Relaxed surfaces of ZrSnSe4 (P2/m)

Miller indices refer to the conventional cell with roughly a = 6.6 Å, b = 3.8 Å, c = 6.2 Å, beta = 90.0°. A slab's termination, or an adsorbate's site, needn't be the most stable one. Unless it was free, the lattice is the bulk crystal's, which may come from another functional.

A (001) slab (8 Se, 2 Sn and 2 Zr atoms), relaxed in r2SCAN+rVV10:
12
Lattice="3.798 0 0 0 6.6919 0 0 0 24.3271" pbc="T T F"
Se 0 2.037 7.485
Se 1.899 5.442 7.483
Sn 1.899 3.166 9.016
Zr 0 6.486 9.096
Se 1.899 0.881 10.644
Se 0 4.222 10.614
Se 0 1.863 13.713
Se 1.899 5.205 13.684
Zr 0 6.291 15.231
Sn 1.899 2.92 15.311
Se 1.899 0.643 16.844
Se 0 4.048 16.842

A (001) slab with H added as an adsorbate (1 H, 16 Se, 4 Sn and 4 Zr atoms), relaxed in r2SCAN+rVV10 with the first 12 atoms held:
25
Lattice="-7.5959 0 0 -3.798 -6.6919 0 0 0 24.3271" pbc="T T F"
Se -7.596 -4.655 6.235
Se -3.798 -4.655 6.235
Se -5.697 -1.25 6.233
Se -1.899 -1.25 6.233
Sn -9.495 -3.526 7.766
Sn -5.697 -3.526 7.766
Zr -7.596 -0.206 7.846
Zr -3.798 -0.206 7.846
Se -9.495 -5.811 9.394
Se -5.697 -5.811 9.394
Se -7.596 -2.47 9.364
Se -3.798 -2.47 9.364
H -2.925 -5.112 11.274
Se -3.807 -4.905 12.483
Se -7.593 -4.781 12.507
Se -1.875 -1.49 12.505
Se -5.695 -1.418 12.465
Zr -3.754 -0.319 14.005
Sn -9.518 -3.731 14.111
Zr -7.573 -0.459 14.115
Sn -5.843 -3.526 14.172
Se -5.626 -5.868 15.533
Se -9.466 -5.983 15.633
Se -3.802 -2.519 15.623
Se -7.674 -2.532 15.777

A (001) slab with H added as an adsorbate (1 H, 16 Se, 4 Sn and 4 Zr atoms), relaxed in r2SCAN+rVV10 with the first 12 atoms held:
25
Lattice="-7.5959 0 0 -3.798 -6.6919 0 0 0 24.3271" pbc="T T F"
Se -7.596 -4.655 6.235
Se -3.798 -4.655 6.235
Se -5.697 -1.25 6.233
Se -1.899 -1.25 6.233
Sn -9.495 -3.526 7.766
Sn -5.697 -3.526 7.766
Zr -7.596 -0.206 7.846
Zr -3.798 -0.206 7.846
Se -9.495 -5.811 9.394
Se -5.697 -5.811 9.394
Se -7.596 -2.47 9.364
Se -3.798 -2.47 9.364
Se -7.474 -4.844 12.342
Se -3.822 -4.842 12.467
Se -1.97 -1.452 12.55
Se -5.718 -1.409 12.513
Sn -9.348 -3.836 13.825
Zr -3.835 -0.229 14
Sn -5.655 -3.666 14.066
Zr -7.637 -0.338 14.105
Se -9.521 -5.889 15.614
Se -5.729 -5.895 15.638
Se -7.659 -2.569 15.589
Se -3.832 -2.429 15.777
H -5.02 -2.093 16.584
